Relaxed structures from a DFT study of Si on W's site at the 1/2⟨111⟩ 71° mixed dislocation in W (Im-3m)

They can include metastable forms and reference structures, such as a clean host or a free molecule. Learned potentials proposed many of the starting structures, and made any amorphous part.

The defect in the dipole's cell (SiW608), relaxed in PBEsol with the first 414 atoms held:
609
Lattice="37.532 0 -0.4553 1.2473 31.2353 0.4388 0 0 8.1959" pbc="T T T"
W 36.922 8.81 -0.157
W 33.022 10.916 -0.154
W 36.726 13.341 -0.213
W 25.342 1.913 -0.13
W 33.29 2.059 -0.055
W 29.279 4.149 -0.1
W 21.42 4.219 -0.142
W 37.208 4.397 -0.07
W 25.363 6.362 -0.116
W 33.159 6.452 -0.11
W 17.566 6.561 -0.118
W 29.231 8.595 -0.12
W 21.526 8.669 -0.101
W 25.385 10.83 -0.106
W 17.797 11.057 -0.054
W 37.399 0.061 0.01
W 13.908 8.953 -0.039
W 6.756 9.249 0.12
W 10.371 11.446 0.058
W 6.653 13.708 0.131
W 2.994 11.273 0.212
W 3.523 6.744 0.343
W 3.838 2.419 0.469
W 7.911 0.322 0.568
W 7.907 4.784 0.565
W 15.943 0.062 0.672
W 20.04 2.066 0.737
W 11.978 2.424 0.666
W 35.546 11.012 0.735
W 27.98 1.911 0.811
W 24.043 4.155 0.781
W 31.907 4.207 0.823
W 16.131 4.413 0.751
W 27.957 6.356 0.797
W 20.171 6.474 0.792
W 35.771 6.537 0.798
W 12.288 6.76 0.789
W 24.091 8.611 0.802
W 31.803 8.641 0.783
W 16.423 8.842 0.838
W 27.934 10.818 0.79
W 20.313 10.959 0.836
W 35.968 2.169 0.872
W 12.826 11.303 0.92
W 16.62 13.393 0.892
W 9.076 9.259 1.008
W 9.16 13.718 0.997
W 12.926 15.843 0.955
W 9.161 18.182 1.005
W 5.337 20.39 1.029
W 12.977 20.359 0.983
W 1.452 22.523 1.033
W 9.16 22.655 1.008
W 13.052 24.835 1.013
W 5.264 24.85 1.003
W 1.271 26.945 0.972
W 9.16 27.111 1.008
W 5.193 29.272 0.968
W 13.122 29.267 1.047
W 5.451 11.428 1.072
W 1.678 13.475 1.123
W 5.385 15.907 1.051
W 1.591 18.018 1.079
W 1.912 8.925 1.174
W 2.36 4.516 1.311
W 6.277 6.861 1.318
W 33.258 31.059 1.315
W 2.561 0.18 1.399
W 6.558 2.53 1.437
W 37.383 29.07 1.386
W 10.575 0.283 1.526
W 37.806 20.226 1.523
W 37.581 24.701 1.46
W 14.682 2.297 1.61
W 10.719 4.663 1.593
W 34.229 13.221 1.635
W 37.92 15.684 1.569
W 22.698 1.971 1.667
W 30.627 1.967 1.747
W 26.66 4.128 1.707
W 18.784 4.309 1.671
W 34.549 4.293 1.742
W 22.768 6.404 1.702
W 30.556 6.389 1.712
W 14.949 6.658 1.708
W 26.66 8.584 1.707
W 18.968 8.748 1.732
W 34.368 8.715 1.682
W 30.483 10.849 1.685
W 22.843 10.88 1.731
W 11.452 9.096 1.848
W 15.3 11.17 1.795
W 19.111 13.28 1.779
W 15.421 15.735 1.838
W 7.911 11.514 1.931
W 11.654 13.638 1.864
W 7.902 15.95 1.929
W 11.69 18.141 1.892
W 15.507 20.279 1.878
W 7.886 20.421 1.924
W 4.017 22.598 1.932
W 11.729 22.629 1.912
W 15.649 24.765 1.923
W 7.863 24.883 1.917
W 3.912 27.032 1.891
W 11.777 27.084 1.933
W 7.839 29.327 1.903
W 4.376 9.074 2.019
W 4.16 13.613 1.998
W 4.102 18.114 1.963
W 15.78 29.173 1.978
W 19.877 31.177 2.043
W 0.517 11.131 2.072
W 0.861 6.637 2.158
W 35.952 31.177 2.249
W 5.245 0.282 2.342
W 1.129 2.289 2.257
W 5.096 4.655 2.27
W 9.261 2.533 2.429
W 13.256 0.18 2.469
W 17.369 2.176 2.541
W 9.531 6.867 2.54
W 36.726 13.341 2.519
W 25.342 1.913 2.602
W 29.279 4.149 2.632
W 21.42 4.219 2.59
W 13.451 4.529 2.555
W 25.363 6.362 2.616
W 33.159 6.452 2.622
W 17.566 6.561 2.614
W 29.231 8.595 2.612
W 21.526 8.669 2.631
W 36.922 8.81 2.575
W 25.385 10.83 2.626
W 33.022 10.916 2.578
W 37.399 0.061 2.742
W 33.29 2.059 2.677
W 37.208 4.397 2.662
W 13.908 8.953 2.693
W 17.797 11.057 2.678
W 14.137 13.515 2.74
W 10.371 11.446 2.79
W 10.42 15.925 2.807
W 14.206 18.062 2.78
W 6.628 18.173 2.849
W 10.435 20.409 2.82
W 6.588 22.644 2.835
W 14.294 22.57 2.815
W 2.66 24.786 2.824
W 10.456 24.877 2.831
W 6.541 27.09 2.815
W 2.529 29.18 2.769
W 10.478 29.326 2.844
W 6.756 9.249 2.852
W 2.994 11.273 2.944
W 6.653 13.708 2.863
W 2.88 15.809 2.904
W 2.798 20.323 2.869
W 14.401 27.02 2.856
W 3.523 6.744 3.075
W 3.838 2.419 3.201
W 7.911 0.322 3.3
W 7.907 4.784 3.297
W 15.943 0.062 3.404
W 11.978 2.424 3.398
W 27.98 1.911 3.543
W 20.04 2.066 3.469
W 24.043 4.155 3.513
W 16.131 4.413 3.483
W 27.957 6.356 3.529
W 20.171 6.474 3.524
W 35.771 6.537 3.53
W 12.288 6.76 3.521
W 24.091 8.611 3.534
W 31.803 8.641 3.515
W 27.934 10.818 3.522
W 35.546 11.012 3.467
W 35.968 2.169 3.604
W 31.907 4.207 3.555
W 16.423 8.842 3.57
W 20.313 10.959 3.568
W 16.62 13.393 3.624
W 9.076 9.259 3.741
W 12.826 11.303 3.652
W 9.16 13.718 3.729
W 12.926 15.843 3.687
W 9.161 18.182 3.737
W 12.977 20.359 3.715
W 9.16 22.655 3.74
W 13.052 24.835 3.745
W 5.264 24.85 3.735
W 1.271 26.945 3.704
W 9.16 27.111 3.74
W 5.193 29.272 3.7
W 5.451 11.428 3.804
W 5.385 15.907 3.783
W 1.591 18.018 3.811
W 5.337 20.39 3.761
W 1.452 22.523 3.765
W 13.122 29.267 3.779
W 1.912 8.925 3.906
W 1.678 13.475 3.855
W 2.36 4.516 4.043
W 6.277 6.861 4.05
W 33.258 31.059 4.047
W 2.561 0.18 4.131
W 37.383 29.07 4.118
W 6.558 2.53 4.169
W 37.581 24.701 4.192
W 10.576 0.283 4.258
W 14.682 2.297 4.342
W 10.719 4.663 4.325
W 37.92 15.684 4.301
W 37.806 20.226 4.255
W 22.698 1.971 4.399
W 26.66 4.128 4.439
W 18.784 4.309 4.403
W 22.768 6.404 4.434
W 30.556 6.389 4.444
W 14.949 6.658 4.44
W 26.66 8.584 4.439
W 34.368 8.715 4.414
W 30.483 10.849 4.417
W 34.229 13.221 4.367
W 30.627 1.967 4.479
W 34.549 4.293 4.474
W 18.968 8.748 4.464
W 22.843 10.88 4.463
W 15.3 11.17 4.526
W 19.111 13.28 4.511
W 11.452 9.096 4.58
W 11.655 13.638 4.596
W 15.421 15.735 4.57
W 11.69 18.141 4.624
W 15.507 20.279 4.61
W 11.729 22.629 4.644
W 7.863 24.883 4.649
W 3.912 27.032 4.623
W 7.839 29.327 4.635
W 7.911 11.514 4.663
W 4.16 13.613 4.73
W 7.902 15.95 4.661
W 4.102 18.114 4.695
W 7.886 20.421 4.656
W 4.017 22.598 4.664
W 15.649 24.765 4.655
W 11.777 27.084 4.665
W 15.78 29.173 4.71
W 4.376 9.074 4.751
W 0.517 11.131 4.804
W 19.877 31.177 4.775
W 0.861 6.637 4.89
W 1.129 2.289 4.989
W 5.096 4.655 5.002
W 35.952 31.177 4.981
W 5.245 0.282 5.074
W 13.256 0.18 5.201
W 9.261 2.533 5.161
W 25.342 1.913 5.334
W 17.369 2.176 5.273
W 21.42 4.219 5.322
W 13.451 4.529 5.287
W 25.363 6.362 5.348
W 17.566 6.561 5.346
W 9.53 6.866 5.272
W 29.231 8.595 5.344
W 36.922 8.81 5.307
W 33.022 10.916 5.31
W 36.726 13.341 5.251
W 33.29 2.059 5.409
W 29.279 4.149 5.364
W 37.207 4.397 5.394
W 33.159 6.452 5.354
W 21.526 8.669 5.363
W 13.908 8.953 5.425
W 25.385 10.83 5.358
W 17.797 11.057 5.41
W 37.399 0.061 5.474
W 10.371 11.446 5.522
W 14.137 13.515 5.472
W 10.42 15.925 5.539
W 14.206 18.062 5.511
W 14.294 22.57 5.547
W 6.541 27.09 5.547
W 2.529 29.18 5.501
W 6.756 9.249 5.584
W 6.653 13.708 5.595
W 2.88 15.809 5.636
W 6.628 18.173 5.581
W 2.798 20.323 5.601
W 10.435 20.409 5.552
W 6.588 22.644 5.567
W 2.66 24.786 5.556
W 10.456 24.877 5.563
W 14.401 27.02 5.588
W 10.478 29.326 5.576
W 2.994 11.273 5.676
W 3.523 6.744 5.807
W 3.838 2.419 5.933
W 7.911 0.322 6.032
W 7.907 4.784 6.029
W 15.943 0.062 6.136
W 11.978 2.424 6.13
W 20.04 2.066 6.201
W 24.043 4.155 6.245
W 16.131 4.413 6.215
W 31.803 8.641 6.246
W 35.546 11.012 6.199
W 27.98 1.911 6.275
W 35.968 2.169 6.336
W 31.907 4.207 6.287
W 27.957 6.356 6.261
W 20.171 6.474 6.256
W 35.771 6.537 6.262
W 12.288 6.76 6.253
W 24.091 8.611 6.266
W 16.423 8.842 6.302
W 27.934 10.818 6.254
W 20.313 10.959 6.3
W 12.826 11.303 6.384
W 16.62 13.393 6.356
W 12.926 15.843 6.419
W 12.977 20.359 6.447
W 1.271 26.945 6.436
W 5.193 29.272 6.432
W 9.076 9.26 6.472
W 5.451 11.428 6.536
W 9.16 13.718 6.46
W 5.385 15.907 6.515
W 1.591 18.018 6.543
W 9.161 18.182 6.469
W 5.337 20.39 6.493
W 1.452 22.523 6.497
W 9.16 22.655 6.472
W 13.052 24.835 6.477
W 5.264 24.85 6.467
W 9.16 27.111 6.472
W 13.122 29.267 6.511
W 1.912 8.925 6.638
W 1.678 13.475 6.587
W 2.36 4.516 6.775
W 6.277 6.861 6.782
W 33.258 31.059 6.779
W 2.561 0.18 6.863
W 6.558 2.53 6.901
W 37.581 24.701 6.924
W 37.383 29.07 6.85
W 10.575 0.283 6.99
W 37.92 15.684 7.033
W 37.806 20.226 6.987
W 22.698 1.971 7.132
W 14.682 2.297 7.074
W 18.784 4.309 7.135
W 10.719 4.663 7.057
W 34.368 8.715 7.146
W 30.483 10.849 7.149
W 34.229 13.221 7.099
W 30.627 1.967 7.211
W 26.66 4.128 7.171
W 34.549 4.293 7.206
W 22.768 6.404 7.166
W 30.556 6.389 7.176
W 14.949 6.658 7.172
W 26.66 8.584 7.171
W 18.968 8.748 7.196
W 22.843 10.88 7.195
W 19.111 13.28 7.243
W 11.452 9.096 7.312
W 15.3 11.17 7.259
W 11.654 13.638 7.328
W 15.421 15.735 7.302
W 15.507 20.279 7.342
W 7.911 11.514 7.395
W 7.902 15.95 7.393
W 4.102 18.114 7.427
W 11.69 18.141 7.356
W 7.886 20.421 7.388
W 4.017 22.598 7.396
W 11.729 22.629 7.376
W 15.649 24.765 7.387
W 7.863 24.883 7.381
W 3.912 27.032 7.355
W 11.777 27.084 7.397
W 15.78 29.173 7.442
W 7.839 29.327 7.367
W 4.376 9.074 7.483
W 0.517 11.131 7.536
W 4.16 13.613 7.462
W 19.877 31.177 7.507
W 0.861 6.637 7.622
W 1.129 2.289 7.721
W 5.096 4.655 7.734
W 35.952 31.177 7.713
W 5.245 0.282 7.806
W 13.256 0.18 7.933
W 9.261 2.532 7.893
W 17.369 2.176 8.005
W 13.451 4.529 8.019
W 9.531 6.866 8.004
W 14.137 13.515 8.204
W 14.206 18.062 8.244
W 2.529 29.18 8.234
W 10.42 15.925 8.271
W 6.628 18.173 8.313
W 2.798 20.323 8.333
W 10.435 20.409 8.284
W 6.588 22.644 8.299
W 14.294 22.57 8.279
W 2.66 24.786 8.288
W 10.456 24.877 8.295
W 14.401 27.02 8.32
W 6.541 27.09 8.279
W 10.478 29.326 8.308
W 2.88 15.809 8.368
W 29.192 13.068 -0.136
W 21.613 13.176 -0.066
W 26.358 24.303 0.167
W 22.387 26.7 0.161
W 22.569 31.054 0.245
W 26.565 28.693 0.289
W 30.574 30.957 0.372
W 30.729 26.588 0.451
W 34.692 28.951 0.457
W 35.296 20.113 0.641
W 34.958 24.602 0.555
W 31.718 13.128 0.75
W 35.431 15.557 0.688
W 31.655 17.638 0.715
W 31.399 22.181 0.684
W 24.13 13.097 0.821
W 27.919 15.29 0.784
W 24.167 17.6 0.844
W 27.893 19.733 0.778
W 24.386 22.126 0.849
W 20.399 15.504 0.875
W 16.709 17.96 0.934
W 20.523 20.07 0.916
W 16.854 22.492 0.981
W 20.885 24.579 1.004
W 17.041 26.929 1.043
W 25.126 26.55 1.121
W 21.148 28.937 1.106
W 25.247 30.952 1.189
W 29.263 28.708 1.281
W 29.528 24.378 1.402
W 33.461 26.724 1.404
W 33.889 22.319 1.537
W 34.136 17.771 1.591
W 30.354 19.827 1.636
W 26.659 13.059 1.709
W 30.434 15.338 1.661
W 26.661 17.519 1.715
W 26.731 21.969 1.683
W 22.893 15.394 1.759
W 19.202 17.846 1.821
W 22.991 19.93 1.789
W 19.403 22.397 1.873
W 23.549 24.468 1.928
W 19.698 26.823 1.964
W 23.854 28.802 2.052
W 27.908 30.915 2.147
W 27.919 26.451 2.153
W 31.982 28.822 2.247
W 36.144 26.841 2.33
W 36.423 22.428 2.414
W 32.296 24.495 2.374
W 32.939 15.435 2.54
W 36.624 17.9 2.471
W 32.811 19.978 2.499
W 29.192 13.067 2.595
W 25.399 15.315 2.636
W 29.161 17.542 2.577
W 25.441 19.781 2.65
W 29.037 21.992 2.594
W 21.614 13.177 2.666
W 17.91 15.62 2.722
W 21.687 17.723 2.703
W 21.923 22.283 2.744
W 18.024 20.183 2.766
W 18.26 24.678 2.83
W 26.317 24.363 2.921
W 22.388 26.699 2.895
W 18.456 29.061 2.905
W 26.563 28.7 3.021
W 22.569 31.053 2.977
W 30.574 30.958 3.105
W 30.725 26.582 3.179
W 34.692 28.951 3.189
W 34.958 24.602 3.288
W 35.43 15.557 3.421
W 31.651 17.638 3.447
W 35.297 20.111 3.374
W 31.412 22.175 3.428
W 31.717 13.128 3.482
W 27.92 15.292 3.517
W 27.903 19.723 3.515
W 24.131 13.097 3.554
W 20.398 15.504 3.608
W 24.168 17.604 3.582
W 24.36 22.128 3.585
W 16.71 17.96 3.667
W 20.523 20.072 3.65
W 16.856 22.492 3.714
W 20.884 24.577 3.738
W 17.04 26.929 3.775
W 21.146 28.937 3.838
W 25.128 26.552 3.865
W 25.248 30.953 3.922
W 29.262 28.706 4.011
W 29.545 24.376 4.139
W 33.462 26.725 4.136
W 34.135 17.77 4.322
W 33.895 22.317 4.269
W 26.659 13.058 4.44
W 30.435 15.336 4.392
W 26.659 17.517 4.446
W 30.354 19.827 4.375
W 26.719 21.953 4.412
W 22.894 15.395 4.489
W 22.992 19.932 4.522
W 19.201 17.848 4.552
W 19.402 22.397 4.605
W 23.554 24.466 4.664
W 19.698 26.823 4.695
W 23.854 28.803 4.784
W 27.921 26.444 4.891
W 27.91 30.914 4.88
W 31.982 28.823 4.977
W 36.425 22.429 5.147
W 32.3 24.497 5.104
W 36.145 26.841 5.062
W 36.624 17.9 5.204
W 32.812 19.977 5.233
W 29.193 13.068 5.328
W 32.938 15.436 5.273
W 29.161 17.54 5.314
W 29.003 22.009 5.349
W 21.614 13.178 5.399
W 25.4 15.313 5.37
W 21.683 17.724 5.436
W 25.451 19.796 5.392
W 17.91 15.62 5.455
W 18.025 20.184 5.499
W 21.93 22.285 5.485
W 18.26 24.678 5.563
W 22.388 26.699 5.627
W 18.455 29.061 5.638
W 26.349 24.301 5.664
W 22.569 31.054 5.711
W 26.565 28.698 5.754
W 30.574 30.957 5.836
W 30.736 26.592 5.908
W 34.692 28.951 5.921
W 34.957 24.601 6.021
W 35.296 20.112 6.105
W 31.718 13.127 6.214
W 27.919 15.291 6.248
W 35.43 15.557 6.152
W 31.653 17.64 6.18
W 31.408 22.179 6.153
W 24.13 13.098 6.286
W 20.399 15.504 6.34
W 24.164 17.597 6.309
W 27.897 19.729 6.252
W 24.405 22.144 6.334
W 16.709 17.961 6.398
W 20.524 20.073 6.38
W 16.853 22.491 6.446
W 20.884 24.578 6.469
W 17.04 26.929 6.507
W 25.132 26.545 6.591
W 21.146 28.937 6.57
W 29.263 28.707 6.745
W 25.248 30.952 6.654
W 29.587 24.393 6.867
W 33.463 26.725 6.868
W 33.889 22.318 7.001
W 30.434 15.339 7.124
W 34.136 17.772 7.055
W 30.351 19.833 7.108
Si 26.72 21.935 7.121
W 26.659 13.058 7.173
W 22.894 15.396 7.223
W 26.659 17.519 7.18
W 19.201 17.848 7.284
W 22.997 19.936 7.252
W 19.406 22.398 7.337
W 23.558 24.47 7.394
W 19.699 26.824 7.428
W 23.856 28.801 7.516
W 27.929 26.446 7.615
W 27.909 30.915 7.612
W 31.983 28.822 7.711
W 32.299 24.496 7.841
W 36.145 26.841 7.794
W 36.624 17.9 7.936
W 36.425 22.429 7.878
W 32.938 15.436 8.004
W 29.164 17.537 8.045
W 32.81 19.981 7.965
W 28.978 22.031 8.041
W 25.4 15.314 8.102
W 25.449 19.793 8.111
W 17.91 15.62 8.187
W 21.684 17.724 8.166
W 18.025 20.184 8.231
W 21.923 22.285 8.212
W 18.259 24.678 8.294
W 18.455 29.061 8.37
